Relaxed crystal structures

NdRhTe (F-43m), relaxed in r2SCAN+rVV10:
{"group": "F-43m", "cell": {"a": 6.613}, "sites": [["Nd", "4a", 0, 0, 0], ["Te", "4b", 0.5, 0.5, 0.5], ["Rh", "4c", 0.25, 0.25, 0.25]]}

NdIrTe (F-43m), relaxed in r2SCAN+rVV10:
{"group": "F-43m", "cell": {"a": 6.642}, "sites": [["Nd", "4a", 0, 0, 0], ["Te", "4b", 0.5, 0.5, 0.5], ["Ir", "4c", 0.25, 0.25, 0.25]]}

Nd2CdTe4 (Fd-3m), relaxed in r2SCAN+rVV10:
{"group": "Fd-3m", "origin": 2, "cell": {"a": 12.789}, "sites": [["Cd", "8a", 0.125, 0.125, 0.125], ["Nd", "16d", 0.5, 0.5, 0.5], ["Te", "32e", 0.253, 0.253, 0.253]]}

Rb3TlNd4Te8 (R-3m), relaxed in r2SCAN+rVV10:
{"group": "R-3m", "cell": {"a": 9.174, "c": 25.116}, "sites": [["Tl", "3a", 0, 0, 0], ["Rb", "9e", 0.5, 0, 0], ["Nd", "3b", 0, 0, 0.5], ["Nd", "9d", 0.5, 0, 0.5], ["Te", "6c", 0, 0, 0.2365], ["Te", "18h", 0.5013, 0.4987, 0.2374]]}

Cs2TlNd3Te6 (C2/m), relaxed in r2SCAN+rVV10:
{"group": "C2/m", "cell": {"a": 7.95, "b": 13.765, "c": 9.063, "beta": 107.01}, "sites": [["Tl", "2b", 0, 0.5, 0], ["Cs", "4g", 0, 0.1661, 0], ["Nd", "2c", 0, 0, 0.5], ["Nd", "4h", 0, 0.3323, 0.5], ["Te", "4i", 0.2726, 0, 0.2967], ["Te", "8j", 0.2616, 0.3368, 0.2954]]}

CsRb2TlNd4Te8 (C2/m), relaxed in r2SCAN+rVV10:
{"group": "C2/m", "cell": {"a": 15.908, "b": 9.183, "c": 10.023, "beta": 121.96}, "sites": [["Tl", "2a", 0, 0, 0], ["Cs", "2b", 0, 0.5, 0], ["Rb", "4e", 0.25, 0.25, 0], ["Nd", "2c", 0, 0, 0.5], ["Nd", "2d", 0, 0.5, 0.5], ["Nd", "4f", 0.25, 0.25, 0.5], ["Te", "4i", 0.2618, 0, 0.2891], ["Te", "4i", 0.7659, 0, 0.2948], ["Te", "8j", 0.0141, 0.2467, 0.2921]]}

K3Nd4InTe8 (R-3m), relaxed in r2SCAN+rVV10:
{"group": "R-3m", "cell": {"a": 9.118, "c": 24.297}, "sites": [["In", "3a", 0, 0, 0], ["K", "9e", 0.5, 0, 0], ["Nd", "3b", 0, 0, 0.5], ["Nd", "9d", 0.5, 0, 0.5], ["Te", "6c", 0, 0, 0.2398], ["Te", "18h", 0.5012, 0.4988, 0.2404]]}
